Relaxed structures from a DFT study of these cases:
- a 2-atom Ag cluster on bare θ-TaN(0001), ending in Ta
- a single Ag adatom on bare θ-TaN(0001), ending in Ta
- a 3-atom Ag cluster on bare θ-TaN(0001), ending in Ta
- a 4-atom Ag cluster on bare θ-TaN(0001), ending in Ta
- a 5-atom Ag cluster on bare θ-TaN(0001), ending in Ta
- a 6-atom Ag cluster on bare θ-TaN(0001), ending in Ta

They can include metastable forms and reference structures, such as a clean host or a free molecule. Learned potentials proposed many of the starting structures, and made any amorphous part.

A slab (Ag4N36Ta48, net moment 6.2 μB), relaxed in r2SCAN+rVV10 with the first 36 atoms held:
88
Lattice="10.1499 0 0 -5.0749 8.79 0 0 0 27.1" pbc="T T F"
Ta 0 0 2
Ta 5.075 0 2
Ta 2.537 1.465 2
Ta 7.612 1.465 2
Ta 0 2.93 2
Ta 5.075 2.93 2
Ta -2.538 4.395 2
Ta 2.537 4.395 2
Ta 0 5.86 2
Ta 5.075 5.86 2
Ta -2.538 7.325 2
Ta 2.537 7.325 2
N 3.383 0 3.44
N 8.458 0 3.44
N 0.846 1.465 3.44
N 5.921 1.465 3.44
N -1.692 2.93 3.44
N 3.383 2.93 3.44
N 0.846 4.395 3.44
N 5.921 4.395 3.44
N -1.692 5.86 3.44
N 3.383 5.86 3.44
N -4.229 7.325 3.44
N 0.846 7.325 3.44
Ta 0 0 4.88
Ta 5.075 0 4.88
Ta 2.537 1.465 4.88
Ta 7.612 1.465 4.88
Ta 0 2.93 4.88
Ta 5.075 2.93 4.88
Ta -2.538 4.395 4.88
Ta 2.537 4.395 4.88
Ta 0 5.86 4.88
Ta 5.075 5.86 4.88
Ta -2.538 7.325 4.88
Ta 2.537 7.325 4.88
N 3.383 -0.001 6.323
N 8.457 0.001 6.323
N 0.845 1.466 6.323
N 5.92 1.465 6.322
N -1.693 2.931 6.326
N 3.384 2.93 6.323
N 0.846 4.395 6.322
N 5.922 4.395 6.326
N -1.693 5.859 6.326
N 3.384 5.86 6.323
N -4.229 7.325 6.322
N 0.845 7.324 6.323
Ta -0.002 0.003 7.766
Ta 2.537 1.465 7.766
Ta 7.612 1.466 7.768
Ta -0.001 2.931 7.768
Ta 5.076 2.93 7.768
Ta -2.538 4.395 7.777
Ta 2.54 4.395 7.766
Ta -0.001 5.859 7.768
Ta 5.076 5.86 7.768
Ta -2.538 7.324 7.768
Ta 2.537 7.325 7.766
Ta -0.002 8.787 7.766
N 3.38 0.001 9.18
N 0.848 1.467 9.18
N 5.914 1.454 9.179
N -1.69 2.927 9.197
N 3.384 2.927 9.18
N 0.859 4.395 9.179
N 5.917 4.395 9.197
N -1.69 5.863 9.197
N 3.384 5.863 9.18
N -4.236 7.336 9.179
N 0.848 7.323 9.18
N 3.38 8.789 9.18
Ta -0.002 0.003 10.648
Ta 7.595 1.439 10.643
Ta 2.537 1.465 10.65
Ta 0.031 2.932 10.643
Ta 5.061 2.902 10.643
Ta 2.541 4.395 10.648
Ta 0.031 5.858 10.643
Ta 5.061 5.888 10.643
Ta 2.537 7.325 10.65
Ta -2.555 7.351 10.643
Ta -0.002 8.787 10.648
Ta -2.538 4.395 10.668
Ag -1.686 2.919 12.896
Ag 5.908 4.395 12.896
Ag -1.686 5.871 12.896
Ag -2.538 4.395 15.042

A slab (Ag4N36Ta48), relaxed in RPBE with the first 36 atoms held:
88
Lattice="10.1499 0 0 -5.0749 8.79 0 0 0 27.1" pbc="T T F"
Ta 0 0 2
Ta 5.075 0 2
Ta 2.537 1.465 2
Ta 7.612 1.465 2
Ta 0 2.93 2
Ta 5.075 2.93 2
Ta -2.538 4.395 2
Ta 2.537 4.395 2
Ta 0 5.86 2
Ta 5.075 5.86 2
Ta -2.538 7.325 2
Ta 2.537 7.325 2
N 3.383 0 3.44
N 8.458 0 3.44
N 0.846 1.465 3.44
N 5.921 1.465 3.44
N -1.692 2.93 3.44
N 3.383 2.93 3.44
N 0.846 4.395 3.44
N 5.921 4.395 3.44
N -1.692 5.86 3.44
N 3.383 5.86 3.44
N -4.229 7.325 3.44
N 0.846 7.325 3.44
Ta 0 0 4.88
Ta 5.075 0 4.88
Ta 2.537 1.465 4.88
Ta 7.612 1.465 4.88
Ta 0 2.93 4.88
Ta 5.075 2.93 4.88
Ta -2.538 4.395 4.88
Ta 2.537 4.395 4.88
Ta 0 5.86 4.88
Ta 5.075 5.86 4.88
Ta -2.538 7.325 4.88
Ta 2.537 7.325 4.88
N 8.458 0.001 6.345
N 0.845 1.466 6.345
N 5.921 1.465 6.345
N -1.693 2.932 6.348
N 3.384 2.93 6.345
N 0.846 4.395 6.345
N 5.922 4.395 6.348
N -1.693 5.859 6.348
N 3.384 5.86 6.345
N -4.229 7.325 6.345
N 0.845 7.324 6.345
N -1.692 8.789 6.345
Ta -0.002 0.002 7.809
Ta 2.537 1.465 7.809
Ta 7.612 1.466 7.813
Ta -0.001 2.931 7.813
Ta 5.076 2.93 7.813
Ta -2.538 4.395 7.823
Ta 2.54 4.395 7.809
Ta -0.001 5.859 7.813
Ta 5.076 5.86 7.813
Ta -2.538 7.324 7.813
Ta 2.537 7.325 7.809
Ta -0.002 8.788 7.809
N 3.381 0.001 9.245
N 0.848 1.466 9.245
N 5.914 1.454 9.247
N 3.383 2.927 9.245
N 0.858 4.395 9.247
N 3.383 5.863 9.245
N -4.236 7.336 9.247
N 0.848 7.324 9.245
N 3.381 8.789 9.245
N -1.69 2.927 9.266
N 5.917 4.395 9.266
N -1.69 5.863 9.266
Ta -0.003 0.005 10.731
Ta 7.595 1.44 10.729
Ta 2.537 1.465 10.73
Ta 0.03 2.932 10.729
Ta 5.061 2.903 10.729
Ta 2.543 4.395 10.731
Ta 0.03 5.858 10.729
Ta 5.061 5.887 10.729
Ta 2.537 7.325 10.73
Ta -2.555 7.35 10.729
Ta -0.003 8.785 10.731
Ta -2.538 4.395 10.766
Ag -1.665 2.883 13.076
Ag 5.866 4.395 13.076
Ag -1.664 5.908 13.076
Ag -2.538 4.396 15.319

A slab (Ag5N36Ta48), relaxed in PBEsol with the first 36 atoms held:
89
Lattice="10.1499 0 0 -5.0749 8.79 0 0 0 27.1" pbc="T T F"
Ta 0 0 2
Ta 5.075 0 2
Ta 2.537 1.465 2
Ta 7.612 1.465 2
Ta 0 2.93 2
Ta 5.075 2.93 2
Ta -2.538 4.395 2
Ta 2.537 4.395 2
Ta 0 5.86 2
Ta 5.075 5.86 2
Ta -2.538 7.325 2
Ta 2.537 7.325 2
N 3.383 0 3.44
N 8.458 0 3.44
N 0.846 1.465 3.44
N 5.921 1.465 3.44
N -1.692 2.93 3.44
N 3.383 2.93 3.44
N 0.846 4.395 3.44
N 5.921 4.395 3.44
N -1.692 5.86 3.44
N 3.383 5.86 3.44
N -4.229 7.325 3.44
N 0.846 7.325 3.44
Ta 0 0 4.88
Ta 5.075 0 4.88
Ta 2.537 1.465 4.88
Ta 7.612 1.465 4.88
Ta 0 2.93 4.88
Ta 5.075 2.93 4.88
Ta -2.538 4.395 4.88
Ta 2.537 4.395 4.88
Ta 0 5.86 4.88
Ta 5.075 5.86 4.88
Ta -2.538 7.325 4.88
Ta 2.537 7.325 4.88
N 3.386 -0.001 6.321
N 8.459 0 6.319
N 0.846 1.466 6.317
N 5.92 1.463 6.321
N 3.383 2.931 6.317
N 8.457 2.928 6.318
N 0.844 4.396 6.317
N 5.92 4.395 6.317
N -1.693 5.859 6.319
N 3.383 5.862 6.317
N -4.227 7.325 6.318
N 0.845 7.327 6.32
Ta 0.004 0.001 7.755
Ta 2.539 1.468 7.754
Ta 7.611 1.46 7.759
Ta -0.002 2.93 7.754
Ta 5.072 2.93 7.754
Ta 2.536 4.398 7.751
Ta 7.61 4.392 7.755
Ta -0.004 5.86 7.757
Ta 5.075 5.862 7.754
Ta -2.533 7.324 7.759
Ta 2.539 7.329 7.757
Ta 0.001 8.789 7.767
N 3.383 0.007 9.177
N 8.477 -0.001 9.179
N 0.85 1.478 9.16
N 5.915 1.469 9.177
N 3.374 2.946 9.161
N 8.459 2.922 9.162
N 0.844 4.391 9.161
N 5.908 4.397 9.16
N -1.7 5.844 9.179
N 3.388 5.86 9.161
N -4.222 7.32 9.162
N 0.851 7.317 9.178
Ta 0.058 0.005 10.615
Ta 2.517 1.498 10.614
Ta 7.628 1.494 10.628
Ta -0.003 2.931 10.63
Ta 5.057 2.965 10.614
Ta 7.579 4.348 10.615
Ta 2.528 4.412 10.616
Ta 0.018 5.822 10.618
Ta 5.076 5.862 10.63
Ta -2.57 7.326 10.628
Ta 2.561 7.291 10.618
Ta 5.07 0.009 10.662
Ag 5.92 1.456 12.849
Ag -1.663 5.871 12.802
Ag -1.685 8.785 12.849
Ag 3.359 8.772 12.802
Ag 0.84 7.335 12.881

A slab (Ag5N36Ta48), relaxed in PBEsol with the first 36 atoms held:
89
Lattice="10.1499 0 0 -5.0749 8.79 0 0 0 27.1" pbc="T T F"
Ta 0 0 2
Ta 5.075 0 2
Ta 2.537 1.465 2
Ta 7.612 1.465 2
Ta 0 2.93 2
Ta 5.075 2.93 2
Ta -2.538 4.395 2
Ta 2.537 4.395 2
Ta 0 5.86 2
Ta 5.075 5.86 2
Ta -2.538 7.325 2
Ta 2.537 7.325 2
N 3.383 0 3.44
N 8.458 0 3.44
N 0.846 1.465 3.44
N 5.921 1.465 3.44
N -1.692 2.93 3.44
N 3.383 2.93 3.44
N 0.846 4.395 3.44
N 5.921 4.395 3.44
N -1.692 5.86 3.44
N 3.383 5.86 3.44
N -4.229 7.325 3.44
N 0.846 7.325 3.44
Ta 0 0 4.88
Ta 5.075 0 4.88
Ta 2.537 1.465 4.88
Ta 7.612 1.465 4.88
Ta 0 2.93 4.88
Ta 5.075 2.93 4.88
Ta -2.538 4.395 4.88
Ta 2.537 4.395 4.88
Ta 0 5.86 4.88
Ta 5.075 5.86 4.88
Ta -2.538 7.325 4.88
Ta 2.537 7.325 4.88
N 3.382 0.001 6.317
N 0.845 1.464 6.319
N 5.921 1.466 6.317
N -1.69 2.93 6.317
N 3.382 2.931 6.319
N 0.847 4.395 6.319
N 5.921 4.396 6.316
N -1.692 5.861 6.316
N 3.382 5.859 6.319
N 0.846 7.326 6.316
N 5.92 7.324 6.317
N 3.383 8.789 6.317
Ta 5.074 0.003 7.753
Ta 2.535 1.467 7.758
Ta 7.614 1.465 7.755
Ta 0.002 2.929 7.758
Ta 5.076 2.931 7.755
Ta -2.534 4.396 7.753
Ta 2.537 4.394 7.764
Ta -0.001 5.862 7.755
Ta 5.074 5.859 7.757
Ta -2.538 7.327 7.755
Ta 2.536 7.324 7.757
Ta 5.073 8.788 7.758
N 0.838 1.452 9.18
N 5.928 1.465 9.163
N 3.391 2.929 9.18
N 8.454 2.931 9.164
N 0.84 4.402 9.18
N 5.936 4.395 9.16
N -1.695 5.867 9.163
N 3.382 5.858 9.174
N 0.838 7.338 9.16
N 5.924 7.315 9.165
N -1.689 8.787 9.164
N 3.373 8.788 9.165
Ta 5.075 0.007 10.621
Ta 2.553 1.438 10.614
Ta 7.615 1.462 10.624
Ta -0.031 2.93 10.614
Ta 5.116 2.933 10.611
Ta -2.531 4.399 10.621
Ta 2.546 4.41 10.644
Ta -0.019 5.897 10.611
Ta 5.099 5.853 10.623
Ta -2.542 7.326 10.624
Ta 2.519 7.343 10.623
Ta 5.054 8.755 10.622
Ag 0.865 1.499 12.817
Ag 3.4 2.926 12.851
Ag 0.834 4.408 12.851
Ag 3.375 5.846 12.87
Ag 2.484 4.302 14.992

A slab (Ag5N36Ta48), relaxed in PBEsol with the first 36 atoms held:
89
Lattice="10.1499 0 0 -5.0749 8.79 0 0 0 27.1" pbc="T T F"
Ta 0 0 2
Ta 5.075 0 2
Ta 2.537 1.465 2
Ta 7.612 1.465 2
Ta 0 2.93 2
Ta 5.075 2.93 2
Ta -2.538 4.395 2
Ta 2.537 4.395 2
Ta 0 5.86 2
Ta 5.075 5.86 2
Ta -2.538 7.325 2
Ta 2.537 7.325 2
N 3.383 0 3.44
N 8.458 0 3.44
N 0.846 1.465 3.44
N 5.921 1.465 3.44
N -1.692 2.93 3.44
N 3.383 2.93 3.44
N 0.846 4.395 3.44
N 5.921 4.395 3.44
N -1.692 5.86 3.44
N 3.383 5.86 3.44
N -4.229 7.325 3.44
N 0.846 7.325 3.44
Ta 0 0 4.88
Ta 5.075 0 4.88
Ta 2.537 1.465 4.88
Ta 7.612 1.465 4.88
Ta 0 2.93 4.88
Ta 5.075 2.93 4.88
Ta -2.538 4.395 4.88
Ta 2.537 4.395 4.88
Ta 0 5.86 4.88
Ta 5.075 5.86 4.88
Ta -2.538 7.325 4.88
Ta 2.537 7.325 4.88
N 3.382 0.001 6.317
N 0.845 1.464 6.318
N 5.921 1.466 6.317
N -1.691 2.93 6.317
N 3.383 2.931 6.319
N 0.847 4.395 6.319
N 5.921 4.396 6.317
N -1.692 5.861 6.317
N 3.383 5.859 6.319
N 0.846 7.326 6.317
N 5.92 7.324 6.318
N 3.383 8.789 6.318
Ta 5.074 0.003 7.754
Ta 2.535 1.466 7.756
Ta 7.613 1.465 7.755
Ta 0.002 2.929 7.756
Ta 5.077 2.931 7.755
Ta -2.535 4.396 7.754
Ta 2.537 4.395 7.762
Ta 0 5.862 7.755
Ta 5.074 5.859 7.758
Ta -2.538 7.326 7.755
Ta 2.536 7.324 7.758
Ta 5.073 8.787 7.758
N 8.447 0 9.166
N 0.838 1.451 9.178
N 5.926 1.465 9.163
N 3.392 2.927 9.178
N 8.455 2.93 9.161
N 0.839 4.401 9.179
N 5.937 4.396 9.163
N -1.695 5.865 9.163
N 3.384 5.862 9.175
N -4.224 7.316 9.166
N 0.839 7.34 9.163
N -1.69 8.788 9.161
Ta 5.072 0.009 10.623
Ta 2.55 1.434 10.608
Ta 7.61 1.464 10.626
Ta -0.033 2.925 10.608
Ta 5.11 2.93 10.613
Ta -2.529 4.397 10.623
Ta 2.545 4.408 10.63
Ta -0.017 5.891 10.613
Ta 5.106 5.86 10.627
Ta -2.538 7.322 10.626
Ta 2.522 7.352 10.627
Ta 5.057 8.76 10.625
Ag 0.869 1.505 12.846
Ag 3.407 2.924 12.841
Ag 0.828 4.413 12.841
Ag 3.369 5.836 12.845
Ag 1.768 3.062 14.98

A slab (Ag5N36Ta48, net moment 4 μB), relaxed in r2SCAN+rVV10 with the first 36 atoms held:
89
Lattice="10.1499 0 0 -5.0749 8.79 0 0 0 27.1" pbc="T T F"
Ta 0 0 2
Ta 5.075 0 2
Ta 2.537 1.465 2
Ta 7.612 1.465 2
Ta 0 2.93 2
Ta 5.075 2.93 2
Ta -2.538 4.395 2
Ta 2.537 4.395 2
Ta 0 5.86 2
Ta 5.075 5.86 2
Ta -2.538 7.325 2
Ta 2.537 7.325 2
N 3.383 0 3.44
N 8.458 0 3.44
N 0.846 1.465 3.44
N 5.921 1.465 3.44
N -1.692 2.93 3.44
N 3.383 2.93 3.44
N 0.846 4.395 3.44
N 5.921 4.395 3.44
N -1.692 5.86 3.44
N 3.383 5.86 3.44
N -4.229 7.325 3.44
N 0.846 7.325 3.44
Ta 0 0 4.88
Ta 5.075 0 4.88
Ta 2.537 1.465 4.88
Ta 7.612 1.465 4.88
Ta 0 2.93 4.88
Ta 5.075 2.93 4.88
Ta -2.538 4.395 4.88
Ta 2.537 4.395 4.88
Ta 0 5.86 4.88
Ta 5.075 5.86 4.88
Ta -2.538 7.325 4.88
Ta 2.537 7.325 4.88
N 3.386 -0.001 6.326
N 8.459 0 6.324
N 0.846 1.466 6.322
N 5.92 1.463 6.326
N 3.382 2.931 6.322
N 8.457 2.928 6.323
N 0.844 4.395 6.323
N 5.92 4.395 6.322
N -1.693 5.859 6.324
N 3.384 5.862 6.323
N -4.227 7.325 6.323
N 0.845 7.327 6.326
Ta 0.003 0.001 7.765
Ta 2.539 1.467 7.765
Ta 7.611 1.46 7.771
Ta -0.002 2.93 7.766
Ta 5.072 2.93 7.765
Ta 2.535 4.398 7.763
Ta 7.61 4.392 7.765
Ta -0.004 5.86 7.769
Ta 5.075 5.861 7.766
Ta -2.533 7.323 7.771
Ta 2.539 7.329 7.769
Ta 0 8.789 7.779
N 3.383 0.006 9.195
N 0.851 1.477 9.177
N 5.915 1.468 9.195
N 3.374 2.945 9.178
N 8.458 2.921 9.179
N 0.843 4.391 9.179
N 5.908 4.396 9.177
N -1.7 5.844 9.197
N 3.388 5.861 9.179
N -4.222 7.321 9.179
N 0.851 7.316 9.195
N 3.401 8.789 9.197
Ta 0.06 0.005 10.64
Ta 2.516 1.497 10.638
Ta 5.057 2.965 10.638
Ta 7.578 4.345 10.64
Ta 2.527 4.413 10.647
Ta 0.019 5.823 10.644
Ta 2.56 7.29 10.644
Ta 5.071 0.006 10.689
Ta 7.628 1.493 10.654
Ta -0.003 2.93 10.66
Ta 5.076 5.863 10.66
Ta -2.57 7.325 10.654
Ag 3.374 0 12.9
Ag 5.924 1.472 12.9
Ag -1.673 5.853 12.855
Ag 0.845 7.326 12.933
Ag 3.379 8.771 12.855

A slab (Ag5N36Ta48), relaxed in RPBE with the first 36 atoms held:
89
Lattice="10.1499 0 0 -5.0749 8.79 0 0 0 27.1" pbc="T T F"
Ta 0 0 2
Ta 5.075 0 2
Ta 2.537 1.465 2
Ta 7.612 1.465 2
Ta 0 2.93 2
Ta 5.075 2.93 2
Ta -2.538 4.395 2
Ta 2.537 4.395 2
Ta 0 5.86 2
Ta 5.075 5.86 2
Ta -2.538 7.325 2
Ta 2.537 7.325 2
N 3.383 0 3.44
N 8.458 0 3.44
N 0.846 1.465 3.44
N 5.921 1.465 3.44
N -1.692 2.93 3.44
N 3.383 2.93 3.44
N 0.846 4.395 3.44
N 5.921 4.395 3.44
N -1.692 5.86 3.44
N 3.383 5.86 3.44
N -4.229 7.325 3.44
N 0.846 7.325 3.44
Ta 0 0 4.88
Ta 5.075 0 4.88
Ta 2.537 1.465 4.88
Ta 7.612 1.465 4.88
Ta 0 2.93 4.88
Ta 5.075 2.93 4.88
Ta -2.538 4.395 4.88
Ta 2.537 4.395 4.88
Ta 0 5.86 4.88
Ta 5.075 5.86 4.88
Ta -2.538 7.325 4.88
Ta 2.537 7.325 4.88
N 8.458 0 6.347
N 0.846 1.466 6.345
N 5.92 1.462 6.35
N 3.383 2.931 6.344
N 8.457 2.928 6.346
N 0.844 4.396 6.346
N 5.919 4.395 6.344
N -1.692 5.86 6.347
N 3.383 5.862 6.346
N -4.227 7.325 6.346
N -1.689 8.789 6.35
N 0.845 7.327 6.35
Ta 0.003 0 7.808
Ta 2.539 1.467 7.808
Ta 7.611 1.46 7.816
Ta -0.001 2.931 7.809
Ta 5.072 2.929 7.808
Ta 2.535 4.399 7.805
Ta 7.61 4.392 7.808
Ta -0.004 5.861 7.815
Ta 5.075 5.861 7.809
Ta -2.533 7.323 7.816
Ta 2.538 7.328 7.815
Ta 0.001 8.789 7.825
N 0.851 1.476 9.242
N 3.375 2.944 9.241
N 8.458 2.92 9.247
N 0.843 4.393 9.248
N 5.908 4.396 9.242
N 3.386 5.862 9.249
N -4.221 7.32 9.247
N 3.386 0.005 9.264
N 5.915 1.465 9.264
N -1.699 5.846 9.26
N 0.849 7.319 9.267
N 3.398 8.789 9.261
Ta 0.055 0.004 10.718
Ta 2.52 1.496 10.72
Ta 7.626 1.486 10.748
Ta -0.002 2.93 10.741
Ta 5.056 2.96 10.72
Ta 7.581 4.349 10.718
Ta 2.529 4.41 10.725
Ta 0.011 5.829 10.738
Ta 5.076 5.862 10.741
Ta -2.562 7.324 10.748
Ta 2.558 7.3 10.738
Ta 5.071 0.007 10.797
Ag -1.717 5.79 13.034
Ag 3.456 8.778 13.034
Ag 3.305 0.032 13.077
Ag 5.932 1.548 13.077
Ag 0.867 7.288 13.112

A slab (Ag5N36Ta48, net moment 5.1 μB), relaxed in r2SCAN+rVV10 with the first 36 atoms held:
89
Lattice="10.1499 0 0 -5.0749 8.79 0 0 0 27.1" pbc="T T F"
Ta 0 0 2
Ta 5.075 0 2
Ta 2.537 1.465 2
Ta 7.612 1.465 2
Ta 0 2.93 2
Ta 5.075 2.93 2
Ta -2.538 4.395 2
Ta 2.537 4.395 2
Ta 0 5.86 2
Ta 5.075 5.86 2
Ta -2.538 7.325 2
Ta 2.537 7.325 2
N 3.383 0 3.44
N 8.458 0 3.44
N 0.846 1.465 3.44
N 5.921 1.465 3.44
N -1.692 2.93 3.44
N 3.383 2.93 3.44
N 0.846 4.395 3.44
N 5.921 4.395 3.44
N -1.692 5.86 3.44
N 3.383 5.86 3.44
N -4.229 7.325 3.44
N 0.846 7.325 3.44
Ta 0 0 4.88
Ta 5.075 0 4.88
Ta 2.537 1.465 4.88
Ta 7.612 1.465 4.88
Ta 0 2.93 4.88
Ta 5.075 2.93 4.88
Ta -2.538 4.395 4.88
Ta 2.537 4.395 4.88
Ta 0 5.86 4.88
Ta 5.075 5.86 4.88
Ta -2.538 7.325 4.88
Ta 2.537 7.325 4.88
N 3.382 0.001 6.323
N 8.458 -0.001 6.323
N 0.845 1.464 6.324
N 5.921 1.465 6.322
N -1.691 2.93 6.323
N 3.382 2.931 6.325
N 0.847 4.395 6.325
N 5.921 4.395 6.322
N -1.692 5.861 6.322
N 3.382 5.859 6.325
N 0.846 7.326 6.322
N 5.92 7.324 6.323
Ta 5.074 0.003 7.765
Ta 2.535 1.467 7.77
Ta 7.614 1.465 7.767
Ta 0.002 2.929 7.77
Ta 5.076 2.93 7.766
Ta -2.535 4.396 7.765
Ta 2.537 4.394 7.776
Ta -0.001 5.861 7.766
Ta 5.074 5.859 7.768
Ta -2.539 7.326 7.767
Ta 2.536 7.324 7.768
Ta 5.073 8.788 7.769
N 0.839 1.453 9.197
N 5.928 1.465 9.179
N 3.391 2.929 9.196
N 8.456 2.93 9.18
N 0.84 4.401 9.196
N 5.934 4.394 9.177
N -1.695 5.866 9.179
N 3.382 5.858 9.193
N 0.838 7.337 9.177
N 5.923 7.316 9.181
N -1.691 8.788 9.18
N 3.374 8.787 9.181
Ta 2.554 1.44 10.639
Ta -0.03 2.932 10.639
Ta 5.113 2.931 10.635
Ta -0.019 5.894 10.635
Ta 5.101 5.853 10.649
Ta 2.518 7.344 10.649
Ta 5.054 8.754 10.647
Ta 5.073 0.007 10.65
Ta 7.616 1.462 10.656
Ta -2.531 4.397 10.65
Ta 2.544 4.407 10.671
Ta -2.542 7.327 10.656
Ag 0.858 1.487 12.87
Ag 3.411 2.922 12.904
Ag 0.825 4.415 12.904
Ag 3.381 5.857 12.921
Ag 2.484 4.303 15.058

A slab (Ag5N36Ta48), relaxed in RPBE with the first 36 atoms held:
89
Lattice="10.1499 0 0 -5.0749 8.79 0 0 0 27.1" pbc="T T F"
Ta 0 0 2
Ta 5.075 0 2
Ta 2.537 1.465 2
Ta 7.612 1.465 2
Ta 0 2.93 2
Ta 5.075 2.93 2
Ta -2.538 4.395 2
Ta 2.537 4.395 2
Ta 0 5.86 2
Ta 5.075 5.86 2
Ta -2.538 7.325 2
Ta 2.537 7.325 2
N 3.383 0 3.44
N 8.458 0 3.44
N 0.846 1.465 3.44
N 5.921 1.465 3.44
N -1.692 2.93 3.44
N 3.383 2.93 3.44
N 0.846 4.395 3.44
N 5.921 4.395 3.44
N -1.692 5.86 3.44
N 3.383 5.86 3.44
N -4.229 7.325 3.44
N 0.846 7.325 3.44
Ta 0 0 4.88
Ta 5.075 0 4.88
Ta 2.537 1.465 4.88
Ta 7.612 1.465 4.88
Ta 0 2.93 4.88
Ta 5.075 2.93 4.88
Ta -2.538 4.395 4.88
Ta 2.537 4.395 4.88
Ta 0 5.86 4.88
Ta 5.075 5.86 4.88
Ta -2.538 7.325 4.88
Ta 2.537 7.325 4.88
N 3.382 0.002 6.346
N 0.846 1.465 6.347
N 5.921 1.466 6.345
N -1.69 2.93 6.346
N 3.382 2.931 6.348
N 0.847 4.394 6.348
N 5.921 4.395 6.344
N -1.692 5.861 6.345
N 3.382 5.858 6.348
N 0.846 7.325 6.344
N 5.92 7.324 6.345
N 3.383 8.789 6.345
Ta 5.074 0.003 7.808
Ta 2.535 1.467 7.816
Ta 7.614 1.465 7.81
Ta 0.002 2.929 7.816
Ta 5.075 2.93 7.81
Ta -2.535 4.396 7.808
Ta 2.537 4.394 7.822
Ta 0 5.861 7.81
Ta 5.074 5.859 7.811
Ta -2.538 7.327 7.81
Ta 2.537 7.323 7.811
Ta 5.074 8.789 7.811
N 5.927 1.465 9.245
N 8.456 2.931 9.249
N 5.933 4.394 9.243
N -1.695 5.866 9.245
N 0.839 7.336 9.243
N 5.923 7.316 9.247
N -1.69 8.789 9.25
N 3.374 8.788 9.246
N 0.84 1.455 9.263
N 3.389 2.929 9.267
N 0.842 4.4 9.267
N 3.381 5.857 9.26
Ta 5.074 0.006 10.732
Ta 2.548 1.444 10.736
Ta 7.614 1.463 10.736
Ta -0.024 2.929 10.736
Ta 5.111 2.932 10.72
Ta -2.532 4.397 10.732
Ta -0.017 5.893 10.72
Ta 5.098 5.852 10.732
Ta -2.54 7.326 10.736
Ta 2.519 7.342 10.732
Ta 5.055 8.756 10.728
Ta 2.545 4.408 10.77
Ag 0.817 1.415 13.046
Ag 3.445 2.912 13.087
Ag 0.799 4.44 13.087
Ag 3.415 5.915 13.096
Ag 2.508 4.344 15.339

A slab (Ag6N36Ta48), relaxed in PBEsol with the first 36 atoms held:
90
Lattice="10.1499 0 0 -5.0749 8.79 0 0 0 27.1" pbc="T T F"
Ta 0 0 2
Ta 5.075 0 2
Ta 2.537 1.465 2
Ta 7.612 1.465 2
Ta 0 2.93 2
Ta 5.075 2.93 2
Ta -2.538 4.395 2
Ta 2.537 4.395 2
Ta 0 5.86 2
Ta 5.075 5.86 2
Ta -2.538 7.325 2
Ta 2.537 7.325 2
N 3.383 0 3.44
N 8.458 0 3.44
N 0.846 1.465 3.44
N 5.921 1.465 3.44
N -1.692 2.93 3.44
N 3.383 2.93 3.44
N 0.846 4.395 3.44
N 5.921 4.395 3.44
N -1.692 5.86 3.44
N 3.383 5.86 3.44
N -4.229 7.325 3.44
N 0.846 7.325 3.44
Ta 0 0 4.88
Ta 5.075 0 4.88
Ta 2.537 1.465 4.88
Ta 7.612 1.465 4.88
Ta 0 2.93 4.88
Ta 5.075 2.93 4.88
Ta -2.538 4.395 4.88
Ta 2.537 4.395 4.88
Ta 0 5.86 4.88
Ta 5.075 5.86 4.88
Ta -2.538 7.325 4.88
Ta 2.537 7.325 4.88
N 3.386 0 6.321
N 8.459 0 6.319
N 0.847 1.466 6.318
N 5.919 1.463 6.321
N -1.691 2.928 6.318
N 3.383 2.931 6.319
N 0.844 4.395 6.318
N 5.919 4.395 6.318
N -1.692 5.859 6.319
N 3.384 5.862 6.318
N -4.228 7.324 6.318
N 0.844 7.328 6.321
Ta 0.003 0 7.753
Ta 5.075 0 7.768
Ta 2.54 1.468 7.756
Ta 7.614 1.461 7.756
Ta 0 2.93 7.756
Ta 5.071 2.929 7.756
Ta 2.536 4.398 7.753
Ta 7.611 4.393 7.753
Ta -0.004 5.861 7.756
Ta 5.075 5.86 7.756
Ta -2.535 7.322 7.756
Ta 2.539 7.329 7.756
N 3.382 0 9.176
N 8.476 0 9.176
N 0.849 1.473 9.163
N 5.921 1.466 9.176
N -1.686 2.924 9.163
N 3.374 2.946 9.176
N 0.837 4.394 9.163
N 5.912 4.397 9.163
N -1.701 5.845 9.175
N 3.389 5.867 9.163
N 0.846 7.324 9.176
N 5.924 7.317 9.163
Ta 0.052 0 10.612
Ta 2.503 1.465 10.617
Ta 7.629 1.496 10.617
Ta 0 2.93 10.641
Ta 5.093 2.96 10.617
Ta 2.511 4.44 10.612
Ta 7.587 4.351 10.612
Ta 0.018 5.831 10.617
Ta 5.075 5.86 10.641
Ta -2.572 7.326 10.617
Ta 2.554 7.295 10.617
Ta 5.075 0 10.682
Ag 8.417 0.001 12.796
Ag 3.405 2.895 12.796
Ag -1.671 5.895 12.797
Ag 3.396 0 12.893
Ag 5.913 1.452 12.894
Ag 0.839 7.336 12.893
